Relaxed point defects in La3Cu3As4 (I-43d)

Each is one defect in a periodic cell, named by the atoms that it adds and removes. Nearby atoms may have rearranged, and its site needn't be the most stable one. Unless it was free, the lattice is the bulk crystal's, which may come from another functional.

One interstitial As atom (As33Cu24La24, charge -1), loosely relaxed in r2SCAN:
81
Lattice="-9.4392 -9.4392 0 -9.4392 0 -9.4392 0 -9.4392 -9.4392" pbc="T T T"
As -12.68 -11.276 -17.2
As -9.271 -9.029 -16.907
La -13.049 -14.239 -16.545
Cu -11.542 -9.382 -16.521
As -15.883 -15.856 -15.804
Cu -14.173 -11.883 -15.286
La -9.555 -7.051 -14.962
As -10.158 -13.465 -14.849
As -8.66 -10.287 -14.538
Cu -11.805 -15.357 -14.222
La -16.553 -13.062 -14.203
La -11.677 -10.8 -14.12
Cu -7.049 -8.278 -14.101
As -13.464 -13.487 -13.461
As -14.766 -10.173 -13.503
As -5.386 -10.125 -13.417
La -14.14 -16.539 -12.965
Cu -9.357 -11.836 -12.733
As -11.068 -17.219 -12.594
As -11.09 -7.778 -12.43
As -7.762 -6.375 -12.447
Cu -12.872 -9.483 -11.851
Cu -15.328 -14.156 -11.843
La -10.709 -14.165 -11.825
Cu -3.448 -9.424 -11.77
La -10.619 -4.707 -11.76
La -8.147 -9.439 -11.698
As -17.211 -12.537 -11.16
Cu -9.311 -16.475 -11
As -7.727 -12.532 -11.014
As -11.064 -11.128 -11.037
La -14.105 -11.811 -10.662
La -4.68 -11.769 -10.623
Cu -9.436 -7.085 -10.572
As -14.753 -8.778 -10.267
As -13.434 -14.851 -10.162
As -13.436 -5.417 -10.163
As -5.32 -8.709 -10.116
Cu -16.498 -10.713 -9.63
La -7.063 -15.218 -9.491
La -2.12 -8.097 -9.508
Cu -11.759 -12.981 -9.435
Cu -7.04 -10.641 -9.379
As -17.675 -8.518 -9.441
La -11.799 -8.289 -9.435
La -7.076 -5.843 -9.443
Cu -11.786 -3.572 -9.443
As -10.15 -14.878 -8.757
As -8.708 -8.719 -8.698
As -10.15 -5.434 -8.716
Cu -14.196 -7.161 -8.305
Cu -4.669 -7.037 -8.327
La -9.419 -11.823 -8.24
La -9.509 -2.286 -8.226
As -12.516 -11.067 -7.799
As -6.429 -3.023 -7.818
As -6.395 -12.566 -7.744
Cu -8.358 -14.284 -7.084
La -15.544 -9.425 -7.137
Cu -10.621 -9.446 -7.116
La -5.773 -9.445 -7.103
Cu -8.304 -4.689 -7.115
La -3.612 -4.641 -7.099
As -12.527 -7.809 -6.381
As -6.36 -6.287 -6.449
As -3.293 -7.585 -6.258
La -9.42 -7.069 -5.936
Cu -4.751 -2.26 -5.925
As -8.729 -10.18 -5.526
As -10.189 -13.42 -5.413
Cu -6.962 -8.154 -4.896
La -11.801 -10.597 -4.734
Cu -2.483 -5.718 -4.71
La -7.098 -3.514 -4.728
As -4.036 -3.912 -4
Cu -9.469 -11.83 -3.547
La -4.685 -7.087 -3.494
As -7.693 -6.273 -3.208
La -8.042 -9.509 -2.668
Cu -5.842 -4.666 -2.416
As -1.601 -1.62 -1.607

One interstitial As atom (As33Cu24La24, charge +2, atomic moments summing to 0.6 μB), loosely relaxed in r2SCAN:
81
Lattice="-9.4392 -9.4392 0 -9.4392 0 -9.4392 0 -9.4392 -9.4392" pbc="T T T"
As -18.391 -17.714 -18.154
As -12.513 -11.009 -17.212
La -12.94 -14.072 -16.51
Cu -10.672 -9.306 -16.528
As -15.81 -15.798 -15.807
Cu -14.165 -11.745 -15.311
La -9.431 -7.034 -15.233
As -8.733 -10.116 -14.884
As -10.177 -13.415 -14.841
La -16.514 -13.044 -14.266
Cu -11.832 -15.299 -14.166
La -11.821 -10.528 -14.154
Cu -7.056 -8.299 -14.209
As -13.467 -13.407 -13.446
As -5.442 -10.167 -13.396
As -14.902 -10.137 -13.386
La -14.182 -16.506 -12.986
Cu -9.465 -11.746 -12.971
As -11.146 -17.183 -12.509
As -11.116 -7.756 -12.495
As -7.79 -6.37 -12.528
Cu -15.319 -14.144 -11.835
La -10.685 -14.094 -11.814
La -8.263 -9.409 -11.806
Cu -3.576 -9.449 -11.822
Cu -12.966 -9.335 -11.808
La -10.729 -4.716 -11.801
As -17.399 -12.815 -11.406
As -7.827 -12.459 -11.056
As -11.108 -11.021 -11.078
Cu -9.511 -16.433 -10.701
La -14.134 -11.696 -10.739
La -4.728 -11.767 -10.576
Cu -9.425 -7.029 -10.637
As -13.493 -14.805 -10.159
As -5.484 -8.706 -10.133
As -14.715 -8.294 -10.132
As -13.428 -5.373 -10.103
Cu -11.863 -12.912 -9.483
La -2.486 -8.194 -9.486
Cu -7.131 -2.646 -9.481
La -7.093 -15.211 -9.446
Cu -7.112 -10.585 -9.446
As -16.545 -9.75 -9.417
La -11.725 -8.162 -9.398
La -7.092 -5.93 -9.423
Cu -11.721 -3.433 -9.428
As -10.193 -14.834 -8.752
As -8.738 -8.704 -8.709
As -10.145 -5.365 -8.696
La -9.466 -11.777 -8.268
Cu -4.768 -7.05 -8.202
Cu -14.126 -6.964 -8.157
La -9.474 -2.292 -8.006
As -6.372 -12.471 -7.803
As -12.543 -11.075 -7.786
As -6.297 -3.354 -7.515
Cu -8.33 -14.171 -7.119
Cu -10.635 -9.424 -7.094
La -5.939 -9.425 -7.064
La -3.5 -4.714 -7.089
La -15.077 -9.446 -6.99
Cu -8.319 -4.776 -7.031
As -3.099 -7.753 -6.356
As -12.498 -7.729 -6.342
As -6.418 -6.407 -6.305
La -9.458 -7.087 -5.836
Cu -4.709 -2.423 -5.776
As -10.208 -13.458 -5.452
As -8.763 -10.172 -5.455
La -11.826 -10.586 -4.727
Cu -7.105 -8.325 -4.686
Cu -2.404 -5.902 -4.734
La -7.125 -3.601 -4.629
As -4.014 -4.004 -3.98
Cu -9.513 -11.862 -3.67
La -4.78 -7.036 -3.599
As -7.832 -6.364 -3.041
La -8.527 -9.467 -2.431
Cu -5.875 -4.683 -2.341
As -1.655 -1.616 -1.637

One interstitial La atom (As32Cu24La25, charge +3, atomic moments summing to 1.1 μB), loosely relaxed in r2SCAN:
81
Lattice="-9.4392 -9.4392 0 -9.4392 0 -9.4392 0 -9.4392 -9.4392" pbc="T T T"
La -17.595 -17.545 -17.471
As -12.561 -11.144 -17.169
Cu -10.795 -9.426 -16.613
La -12.991 -14.202 -16.501
As -15.81 -15.817 -15.792
Cu -14.143 -11.834 -15.308
As -8.754 -10.038 -14.989
La -9.655 -7.03 -14.893
As -10.157 -13.497 -14.756
Cu -7.049 -8.308 -14.297
La -16.536 -12.976 -14.17
La -11.787 -10.654 -14.174
Cu -11.83 -15.347 -14.118
As -13.473 -13.467 -13.438
As -14.8 -10.148 -13.448
As -5.403 -10.15 -13.389
La -14.191 -16.53 -12.939
Cu -9.478 -11.856 -12.907
As -11.12 -17.205 -12.513
As -7.783 -6.378 -12.455
As -11.126 -7.792 -12.387
Cu -12.91 -9.492 -11.864
La -10.658 -14.178 -11.763
Cu -15.353 -14.129 -11.812
La -8.264 -9.425 -11.821
Cu -3.537 -9.442 -11.756
La -10.535 -4.735 -11.732
As -17.217 -12.547 -11.101
As -7.786 -12.41 -11.11
As -11.073 -11.073 -11.055
Cu -9.406 -16.575 -10.741
La -14.183 -11.768 -10.639
La -4.726 -11.75 -10.49
Cu -9.456 -7.123 -10.542
As -13.501 -14.795 -10.112
As -5.472 -8.696 -10.124
As -13.402 -5.42 -10.128
As -15.064 -8.743 -10.012
La -7.029 -14.935 -9.636
Cu -11.844 -12.922 -9.463
La -2.561 -7.946 -9.456
Cu -16.633 -10.786 -9.42
Cu -7.12 -10.565 -9.447
La -11.85 -8.267 -9.406
La -7.089 -5.88 -9.434
Cu -11.78 -3.564 -9.414
As -10.05 -15.015 -8.708
As -8.726 -8.72 -8.697
As -10.161 -5.498 -8.668
Cu -14.337 -7.038 -8.323
La -9.407 -11.83 -8.231
Cu -4.833 -7.021 -8.154
La -9.491 -2.624 -7.907
As -6.392 -12.504 -7.746
As -12.412 -11.122 -7.741
As -6.36 -3.066 -7.733
La -5.88 -9.461 -7.078
Cu -10.572 -9.441 -7.107
La -3.535 -4.696 -7.058
Cu -8.313 -14.335 -7.036
La -14.893 -9.581 -7.014
Cu -8.175 -4.871 -7.001
As -12.477 -7.772 -6.348
As -3.117 -7.747 -6.315
As -6.312 -6.331 -6.299
La -9.441 -7.098 -5.843
Cu -4.635 -2.444 -5.751
As -10.151 -13.406 -5.389
As -8.686 -10.159 -5.433
Cu -6.981 -8.196 -4.828
La -11.73 -10.531 -4.695
La -7.074 -3.533 -4.689
Cu -2.492 -5.756 -4.639
As -3.926 -3.901 -3.904
Cu -9.424 -11.788 -3.49
La -4.7 -7.067 -3.487
As -7.734 -6.299 -3.094
La -7.978 -9.416 -2.541
Cu -5.771 -4.603 -2.464
As -1.671 -1.702 -1.627
As -0.263 -0.314 -0.184

One interstitial La atom (As32Cu24La25, charge +1), loosely relaxed in r2SCAN:
81
Lattice="-9.4392 -9.4392 0 -9.4392 0 -9.4392 0 -9.4392 -9.4392" pbc="T T T"
As -18.177 -18.188 -18.175
As -12.513 -11.114 -17.282
La -12.937 -14.217 -16.595
Cu -10.678 -9.487 -16.395
As -15.757 -15.8 -15.86
La -9.342 -6.948 -15.677
Cu -14.337 -11.885 -15.556
As -10.114 -13.493 -14.874
As -8.652 -10.163 -14.909
Cu -11.797 -15.394 -14.188
La -16.493 -13.038 -14.179
La -12.086 -11.175 -14.217
Cu -7.151 -8.183 -14.244
As -15.013 -10.289 -13.553
As -13.489 -13.605 -13.5
As -5.351 -10.155 -13.474
La -10.722 -8.772 -13.271
La -14.156 -16.553 -13.004
Cu -9.414 -11.696 -12.954
As -11.072 -17.25 -12.525
As -7.814 -6.408 -12.509
Cu -13.218 -9.63 -11.94
Cu -15.308 -14.201 -11.807
La -10.586 -14.187 -11.845
La -7.811 -9.458 -11.754
Cu -3.491 -9.445 -11.812
As -11.591 -6.721 -11.765
La -10.208 -4.392 -11.805
As -11.166 -11.067 -11.161
As -7.791 -12.509 -11.12
As -17.099 -12.448 -11.077
Cu -9.444 -16.542 -10.653
La -4.674 -11.842 -10.644
Cu -9.438 -7.116 -10.639
La -14.17 -11.882 -10.48
As -14.895 -8.788 -10.17
As -13.411 -14.917 -10.131
As -5.339 -8.75 -10.113
As -13.602 -5.346 -10.04
La -7.068 -15.356 -9.507
Cu -11.756 -3.592 -9.506
Cu -11.776 -13.048 -9.444
Cu -7.063 -10.689 -9.426
Cu -16.514 -10.595 -9.42
La -11.882 -8.458 -9.442
La -2.331 -8.281 -9.431
La -7.058 -5.915 -9.443
As -10.12 -14.869 -8.794
As -8.75 -8.732 -8.808
As -10.078 -5.4 -8.736
La -9.444 -11.801 -8.287
Cu -14.157 -7.114 -8.311
La -9.444 -2.355 -8.253
Cu -4.711 -7.081 -8.215
As -6.408 -12.533 -7.882
As -12.501 -11.136 -7.779
As -6.364 -3.056 -7.768
Cu -8.174 -14.09 -7.188
La -5.971 -9.458 -7.114
La -15.313 -9.438 -7.08
Cu -10.6 -9.441 -7.106
Cu -8.227 -4.715 -7.124
La -3.502 -4.728 -7.042
As -12.503 -7.816 -6.407
As -6.354 -6.372 -6.389
As -2.989 -7.783 -6.238
La -9.444 -7.066 -5.976
Cu -4.703 -2.39 -5.888
As -10.106 -13.422 -5.499
As -8.705 -10.096 -5.539
La -11.772 -10.602 -4.757
Cu -7.129 -8.25 -4.806
La -7.077 -3.557 -4.736
Cu -2.277 -5.788 -4.627
As -4.019 -3.992 -4.025
Cu -9.325 -11.607 -3.707
La -4.806 -7.149 -3.607
As -7.8 -6.374 -3.107
La -8.211 -9.419 -2.384
Cu -5.887 -4.73 -2.424
As -1.606 -1.579 -1.646

One interstitial La atom (As32Cu24La25, charge +4, atomic moments summing to 0.6 μB), loosely relaxed in r2SCAN:
81
Lattice="-9.4392 -9.4392 0 -9.4392 0 -9.4392 0 -9.4392 -9.4392" pbc="T T T"
La -17.506 -17.561 -17.465
As -12.56 -11.134 -17.179
Cu -10.776 -9.422 -16.647
La -12.979 -14.187 -16.502
As -15.805 -15.804 -15.79
Cu -14.137 -11.825 -15.302
As -8.735 -10.003 -15.023
La -9.64 -7.006 -14.886
As -10.155 -13.49 -14.759
Cu -7.038 -8.29 -14.292
La -16.532 -12.98 -14.17
La -11.778 -10.638 -14.191
Cu -11.829 -15.341 -14.121
As -14.793 -10.136 -13.453
As -13.469 -13.464 -13.434
As -5.406 -10.15 -13.385
La -14.187 -16.522 -12.941
Cu -9.491 -11.865 -12.901
As -11.127 -17.208 -12.519
As -7.782 -6.378 -12.459
As -11.134 -7.784 -12.39
Cu -12.907 -9.497 -11.878
La -10.649 -14.197 -11.76
Cu -15.35 -14.128 -11.811
La -8.267 -9.422 -11.821
Cu -3.546 -9.445 -11.768
La -10.542 -4.732 -11.728
As -17.218 -12.554 -11.103
As -7.79 -12.413 -11.116
As -11.08 -11.074 -11.047
Cu -9.43 -16.627 -10.723
La -14.193 -11.773 -10.634
La -4.731 -11.749 -10.494
Cu -9.456 -7.122 -10.544
As -13.502 -14.797 -10.109
As -5.491 -8.696 -10.129
As -13.408 -5.421 -10.126
As -15.088 -8.737 -9.978
La -7.021 -14.898 -9.606
Cu -11.865 -12.927 -9.47
La -2.595 -7.96 -9.468
Cu -16.64 -10.796 -9.418
Cu -7.134 -10.573 -9.45
La -11.842 -8.266 -9.407
La -7.092 -5.885 -9.433
Cu -11.775 -3.555 -9.42
As -10.025 -15.063 -8.698
As -8.729 -8.724 -8.697
As -10.161 -5.494 -8.67
Cu -14.314 -7.032 -8.301
La -9.415 -11.835 -8.232
Cu -4.84 -7.017 -8.144
La -9.491 -2.616 -7.918
As -6.388 -12.491 -7.74
As -12.414 -11.133 -7.741
As -6.363 -3.069 -7.732
La -5.894 -9.461 -7.079
Cu -10.58 -9.443 -7.114
La -3.539 -4.697 -7.056
Cu -8.316 -14.334 -7.027
La -14.875 -9.592 -6.999
Cu -8.176 -4.863 -7.003
As -12.48 -7.769 -6.345
As -3.096 -7.752 -6.335
As -6.319 -6.328 -6.291
La -9.445 -7.096 -5.849
Cu -4.636 -2.447 -5.738
As -10.158 -13.402 -5.386
As -8.696 -10.16 -5.446
Cu -6.991 -8.193 -4.821
La -11.73 -10.532 -4.694
La -7.077 -3.532 -4.689
Cu -2.484 -5.754 -4.638
As -3.935 -3.912 -3.9
Cu -9.428 -11.797 -3.492
La -4.697 -7.06 -3.5
As -7.751 -6.343 -3.06
La -7.964 -9.457 -2.559
Cu -5.788 -4.619 -2.463
As -1.673 -1.686 -1.629
As -0.248 -0.268 -0.191

One interstitial La atom (As32Cu24La25, charge +2, atomic moments summing to 0.5 μB), loosely relaxed in r2SCAN:
81
Lattice="-9.4392 -9.4392 0 -9.4392 0 -9.4392 0 -9.4392 -9.4392" pbc="T T T"
La -17.621 -17.572 -17.514
As -12.562 -11.176 -17.158
Cu -10.819 -9.451 -16.632
La -13.011 -14.231 -16.498
As -15.835 -15.837 -15.811
Cu -14.143 -11.843 -15.306
As -8.759 -10.031 -14.997
La -9.653 -7.032 -14.907
As -10.157 -13.502 -14.736
Cu -7.063 -8.318 -14.299
La -16.545 -12.967 -14.175
La -11.784 -10.67 -14.172
Cu -11.818 -15.345 -14.1
As -13.48 -13.475 -13.439
As -14.803 -10.153 -13.44
As -5.403 -10.145 -13.394
La -14.192 -16.536 -12.939
Cu -9.465 -11.835 -12.899
As -11.1 -17.189 -12.499
As -7.782 -6.382 -12.457
As -11.13 -7.8 -12.387
Cu -12.91 -9.485 -11.868
Cu -15.358 -14.127 -11.81
La -10.682 -14.139 -11.76
La -8.259 -9.432 -11.824
Cu -3.533 -9.436 -11.744
La -10.542 -4.743 -11.739
As -17.216 -12.552 -11.104
As -7.769 -12.405 -11.101
As -11.078 -11.057 -11.047
Cu -9.354 -16.489 -10.753
La -14.194 -11.756 -10.648
La -4.728 -11.757 -10.48
Cu -9.464 -7.136 -10.548
As -13.508 -14.775 -10.119
As -5.44 -8.688 -10.12
As -13.421 -5.453 -10.127
As -15.087 -8.747 -10.011
La -7.053 -14.949 -9.65
La -2.501 -7.911 -9.491
Cu -11.836 -12.9 -9.443
Cu -16.638 -10.81 -9.424
Cu -7.098 -10.55 -9.437
La -11.853 -8.271 -9.397
La -7.087 -5.887 -9.435
Cu -11.804 -3.606 -9.42
As -10.07 -14.962 -8.732
As -8.712 -8.713 -8.693
As -10.167 -5.523 -8.672
Cu -14.37 -7.027 -8.349
La -9.396 -11.825 -8.228
Cu -4.809 -7.029 -8.173
La -9.505 -2.674 -7.905
As -6.387 -12.499 -7.743
As -12.407 -11.105 -7.728
As -6.359 -3.063 -7.732
La -5.859 -9.459 -7.07
Cu -10.55 -9.44 -7.092
La -3.533 -4.684 -7.062
Cu -8.329 -14.34 -7.036
La -14.903 -9.567 -7.022
Cu -8.155 -4.884 -6.996
As -12.449 -7.781 -6.327
As -3.096 -7.751 -6.335
As -6.289 -6.339 -6.304
La -9.434 -7.095 -5.832
Cu -4.645 -2.434 -5.745
As -10.145 -13.408 -5.384
As -8.681 -10.154 -5.415
Cu -6.987 -8.204 -4.822
La -11.731 -10.531 -4.691
La -7.078 -3.528 -4.678
Cu -2.482 -5.752 -4.64
As -3.921 -3.895 -3.909
Cu -9.422 -11.787 -3.478
La -4.703 -7.065 -3.506
As -7.705 -6.243 -3.123
La -8.033 -9.356 -2.503
Cu -5.749 -4.595 -2.455
As -1.692 -1.736 -1.631
As -0.294 -0.397 -0.159

One interstitial Cu atom (As32Cu25La24, charge +1), loosely relaxed in r2SCAN:
81
Lattice="-9.4392 -9.4392 0 -9.4392 0 -9.4392 0 -9.4392 -9.4392" pbc="T T T"
As -18.273 -18.257 -18.228
As -12.526 -11.095 -17.211
Cu -16.976 -16.925 -16.936
La -12.932 -14.172 -16.542
Cu -10.654 -9.437 -16.519
As -15.676 -15.684 -15.635
Cu -14.163 -11.847 -15.341
La -9.615 -7.092 -15.062
As -10.176 -13.461 -14.852
As -8.749 -10.161 -14.859
Cu -7.068 -8.3 -14.276
Cu -11.86 -15.368 -14.164
La -16.562 -12.932 -14.16
La -11.826 -10.641 -14.155
As -13.475 -13.464 -13.434
As -14.886 -10.172 -13.44
As -5.423 -10.171 -13.421
Cu -9.468 -11.799 -12.962
La -14.175 -16.552 -12.889
As -11.102 -17.242 -12.492
As -7.811 -6.388 -12.482
As -11.139 -7.801 -12.447
Cu -15.378 -14.154 -11.831
La -10.665 -14.179 -11.81
Cu -13 -9.478 -11.795
Cu -3.533 -9.487 -11.798
La -8.264 -9.432 -11.81
La -10.633 -4.722 -11.78
As -17.25 -12.521 -11.066
As -7.812 -12.471 -11.113
As -11.101 -11.102 -11.072
Cu -9.449 -16.534 -10.608
La -14.169 -11.829 -10.607
La -4.72 -11.79 -10.588
Cu -9.464 -7.097 -10.574
As -13.471 -14.885 -10.133
As -14.897 -8.753 -10.135
As -5.456 -8.741 -10.129
As -13.457 -5.422 -10.134
La -7.092 -15.095 -9.594
Cu -11.776 -12.995 -9.451
Cu -7.121 -10.618 -9.459
Cu -11.782 -3.526 -9.459
Cu -16.548 -10.639 -9.446
La -11.843 -8.263 -9.418
La -2.404 -8.248 -9.434
La -7.092 -5.91 -9.438
As -10.167 -14.897 -8.722
As -8.754 -8.742 -8.717
As -10.161 -5.443 -8.708
Cu -14.309 -7.089 -8.264
La -9.442 -11.831 -8.222
Cu -4.762 -7.1 -8.232
La -9.449 -2.393 -8.205
As -6.399 -12.525 -7.771
As -12.491 -11.131 -7.768
As -6.375 -3.11 -7.782
Cu -8.316 -14.311 -7.074
La -15.138 -9.611 -7.066
Cu -10.626 -9.451 -7.106
La -5.93 -9.467 -7.082
Cu -8.268 -4.774 -7.085
La -3.539 -4.747 -7.097
As -12.539 -7.802 -6.362
As -6.38 -6.38 -6.351
As -3.125 -7.807 -6.345
La -9.465 -7.095 -5.874
Cu -4.681 -2.462 -5.828
As -10.175 -13.454 -5.395
As -8.745 -10.157 -5.419
Cu -7.078 -8.268 -4.759
La -11.787 -10.616 -4.71
Cu -2.487 -5.86 -4.681
La -7.12 -3.551 -4.739
As -4.013 -3.999 -3.98
Cu -9.46 -11.802 -3.497
La -4.754 -7.109 -3.506
As -7.82 -6.373 -3.082
Cu -5.872 -4.663 -2.463
La -8.238 -9.445 -2.382
As -1.636 -1.643 -1.617

As in place of one La atom (As33Cu24La23, charge -2), loosely relaxed in r2SCAN:
80
Lattice="-9.4392 -9.4392 0 -9.4392 0 -9.4392 0 -9.4392 -9.4392" pbc="T T T"
As -18.378 -17.983 -18.272
As -12.519 -11.12 -17.212
La -13.088 -14.346 -16.58
Cu -10.652 -9.406 -16.578
As -15.796 -15.857 -15.763
Cu -14.146 -11.878 -15.354
La -9.309 -7.112 -15.263
Cu -6.575 -8.778 -15.001
As -8.756 -10.172 -14.906
As -10.128 -13.44 -14.837
La -11.811 -10.693 -14.189
Cu -11.849 -15.325 -14.143
La -16.521 -12.963 -14.125
As -13.474 -13.464 -13.439
As -14.841 -10.167 -13.431
As -5.337 -10.182 -13.379
La -14.309 -16.538 -13.046
Cu -9.347 -11.805 -12.991
As -11.146 -17.138 -12.478
As -11.035 -7.826 -12.47
As -7.827 -6.258 -12.381
La -8.125 -9.329 -11.926
La -10.652 -14.087 -11.812
Cu -12.926 -9.47 -11.807
Cu -3.495 -9.403 -11.827
La -10.643 -4.726 -11.758
Cu -15.334 -14.098 -11.742
As -7.763 -12.461 -11.11
As -11.06 -11.067 -11.103
As -17.229 -12.373 -11.029
Cu -9.48 -16.362 -10.619
La -4.692 -11.787 -10.608
Cu -9.471 -7.108 -10.554
La -14.22 -11.708 -10.505
As -13.413 -5.391 -10.162
As -13.487 -14.78 -10.054
As -14.826 -8.696 -10.066
As -5.423 -8.701 -10.141
Cu -16.682 -10.178 -9.656
Cu -7.087 -10.568 -9.532
La -6.925 -15.52 -9.352
Cu -11.798 -12.934 -9.443
La -11.891 -8.19 -9.354
La -2.431 -8.093 -9.441
La -7.117 -5.921 -9.399
Cu -11.817 -3.535 -9.39
As -10.137 -14.806 -8.727
As -8.709 -8.708 -8.73
As -10.173 -5.427 -8.681
La -9.42 -2.347 -8.369
La -9.384 -11.784 -8.309
Cu -4.73 -6.959 -8.132
As -6.36 -12.536 -7.769
As -12.382 -11.047 -7.827
Cu -14.503 -8.132 -7.601
As -6.271 -3.365 -7.629
As -6.904 -0.996 -7.33
Cu -8.252 -14.174 -7.12
La -5.859 -9.452 -7.093
Cu -10.55 -9.439 -7.078
Cu -8.32 -4.738 -7.02
La -3.464 -4.585 -6.944
Cu -14.252 -10.596 -6.336
As -12.419 -7.837 -6.291
As -3.042 -7.765 -6.333
As -6.375 -6.392 -6.297
La -9.43 -7.079 -5.795
As -10.116 -13.487 -5.38
As -8.724 -10.168 -5.419
La -11.827 -10.75 -4.739
Cu -7.012 -8.295 -4.723
Cu -2.291 -5.986 -4.683
La -6.852 -3.507 -4.715
As -3.933 -4.104 -3.933
Cu -9.432 -11.817 -3.5
La -4.694 -7.09 -3.468
As -7.758 -6.339 -3.017
La -8.489 -9.321 -2.44
Cu -5.903 -4.72 -2.288
As -1.666 -1.637 -1.645

As in place of one La atom (As33Cu24La23, charge -4), loosely relaxed in r2SCAN:
80
Lattice="-9.4392 -9.4392 0 -9.4392 0 -9.4392 0 -9.4392 -9.4392" pbc="T T T"
As -18.449 -17.993 -18.209
As -12.487 -11.122 -17.224
La -13.031 -14.304 -16.61
Cu -10.673 -9.453 -16.541
As -15.845 -15.782 -15.778
Cu -14.139 -11.895 -15.374
La -9.375 -7.116 -15.235
Cu -6.755 -8.702 -15.11
As -10.103 -13.476 -14.871
As -8.913 -10.051 -14.788
Cu -11.869 -15.362 -14.158
La -16.527 -13.007 -14.156
La -11.815 -10.712 -14.161
As -13.475 -13.496 -13.474
As -14.861 -10.209 -13.394
As -5.316 -10.123 -13.361
La -14.313 -16.575 -13.053
Cu -9.329 -11.842 -13.041
As -11.115 -17.19 -12.479
As -11.103 -7.803 -12.457
As -7.824 -6.333 -12.446
La -8.146 -9.361 -11.966
Cu -15.314 -14.102 -11.772
La -10.66 -14.121 -11.845
Cu -12.95 -9.546 -11.804
Cu -3.461 -9.413 -11.813
La -10.64 -4.729 -11.774
As -7.753 -12.472 -11.158
As -17.271 -12.542 -11.133
As -11.125 -11.115 -11.095
Cu -9.464 -16.429 -10.64
La -4.665 -11.784 -10.616
Cu -9.491 -7.126 -10.606
La -14.43 -11.663 -10.287
As -14.777 -8.578 -10.231
As -13.397 -5.334 -10.186
As -13.472 -14.823 -10.138
As -5.413 -8.721 -10.127
Cu -11.868 -12.938 -9.51
Cu -7.087 -10.581 -9.544
La -7.103 -6.032 -9.461
La -6.941 -15.387 -9.423
La -11.869 -8.187 -9.393
La -2.437 -8.102 -9.438
Cu -11.722 -3.481 -9.382
As -10.175 -14.804 -8.769
As -8.722 -8.749 -8.757
As -10.167 -5.454 -8.7
Cu -16.275 -9.271 -8.606
La -9.43 -11.801 -8.36
La -9.214 -2.319 -8.39
Cu -4.747 -7.032 -8.136
As -6.248 -3.71 -7.877
As -6.392 -12.528 -7.803
As -12.408 -11.053 -7.799
Cu -14.48 -7.8 -7.705
Cu -8.3 -14.194 -7.136
Cu -10.549 -9.453 -7.081
La -5.904 -9.483 -7.065
Cu -8.329 -4.835 -7.058
La -3.486 -4.635 -7.011
As -6.782 -1.468 -7.032
Cu -14.132 -9.932 -6.393
As -12.459 -7.858 -6.327
As -3.073 -7.779 -6.333
As -6.411 -6.472 -6.27
La -9.438 -7.138 -5.734
As -10.141 -13.492 -5.408
As -8.728 -10.186 -5.366
La -6.826 -3.438 -4.869
La -11.858 -10.807 -4.735
Cu -2.342 -5.97 -4.699
Cu -7.061 -8.367 -4.648
As -3.947 -4.081 -3.987
Cu -9.429 -11.797 -3.532
La -4.716 -7.095 -3.499
As -7.78 -6.402 -3.011
Cu -5.903 -4.682 -2.388
La -8.235 -9.484 -2.197
As -1.608 -1.642 -1.647

As in place of one La atom (As33Cu24La23, charge -6), loosely relaxed in r2SCAN:
80
Lattice="-9.4392 -9.4392 0 -9.4392 0 -9.4392 0 -9.4392 -9.4392" pbc="T T T"
As -18.453 -17.908 -18.141
As -12.496 -11.105 -17.227
La -13.053 -14.34 -16.657
Cu -10.676 -9.467 -16.529
As -15.853 -15.827 -15.765
Cu -14.151 -11.934 -15.419
La -9.337 -7.129 -15.186
Cu -6.742 -8.797 -14.962
As -10.137 -13.465 -14.848
As -8.966 -10.122 -14.763
Cu -11.882 -15.369 -14.198
La -11.886 -10.713 -14.151
La -16.538 -12.985 -14.133
As -13.472 -13.488 -13.521
As -14.886 -10.19 -13.397
As -5.432 -10.026 -13.228
La -14.359 -16.505 -13.048
Cu -9.457 -11.784 -12.929
As -11.137 -17.182 -12.484
As -11.118 -7.741 -12.458
As -7.837 -6.258 -12.424
La -8.215 -9.3 -11.952
La -10.694 -14.14 -11.863
Cu -13.014 -9.523 -11.783
Cu -3.509 -9.341 -11.778
La -10.624 -4.656 -11.765
Cu -15.285 -13.989 -11.722
As -17.274 -12.495 -11.125
As -7.783 -12.438 -11.144
As -11.156 -11.083 -11.109
Cu -9.464 -16.419 -10.639
La -4.688 -11.746 -10.635
Cu -9.514 -7.039 -10.584
As -13.38 -5.234 -10.281
As -13.456 -14.788 -10.175
As -14.702 -8.461 -10.249
As -5.415 -8.683 -10.099
La -14.469 -11.573 -10.024
Cu -11.807 -12.923 -9.559
Cu -7.082 -10.518 -9.576
La -6.877 -15.427 -9.419
La -11.877 -8.141 -9.384
La -2.435 -8.131 -9.428
La -7.087 -6.037 -9.425
Cu -11.643 -3.387 -9.358
Cu -16.368 -9.334 -8.953
As -10.12 -14.81 -8.811
As -8.742 -8.735 -8.75
As -10.149 -5.377 -8.691
La -9.364 -11.822 -8.407
La -8.99 -2.237 -8.272
Cu -4.794 -7.134 -8.096
As -12.266 -11.134 -7.878
As -6.376 -12.568 -7.796
As -6.256 -3.812 -7.797
Cu -14.58 -8.144 -7.554
La -3.306 -4.811 -7.159
As -6.263 -1.095 -7.168
Cu -8.281 -14.209 -7.125
Cu -10.542 -9.467 -7.097
La -5.959 -9.501 -7.046
Cu -8.327 -4.815 -6.968
Cu -4.534 -2.483 -6.355
As -12.442 -7.84 -6.339
As -3.046 -7.798 -6.303
As -6.424 -6.477 -6.265
La -9.433 -7.12 -5.748
As -10.129 -13.47 -5.421
As -8.753 -10.166 -5.383
La -6.954 -3.07 -4.893
La -11.947 -10.62 -4.76
Cu -2.315 -5.901 -4.691
Cu -7.091 -8.369 -4.644
As -4.02 -3.921 -4.138
Cu -9.496 -11.745 -3.576
La -4.742 -7.029 -3.595
As -7.795 -6.398 -3.005
Cu -5.979 -4.605 -2.5
La -8.294 -9.479 -2.218
As -1.63 -1.58 -1.648
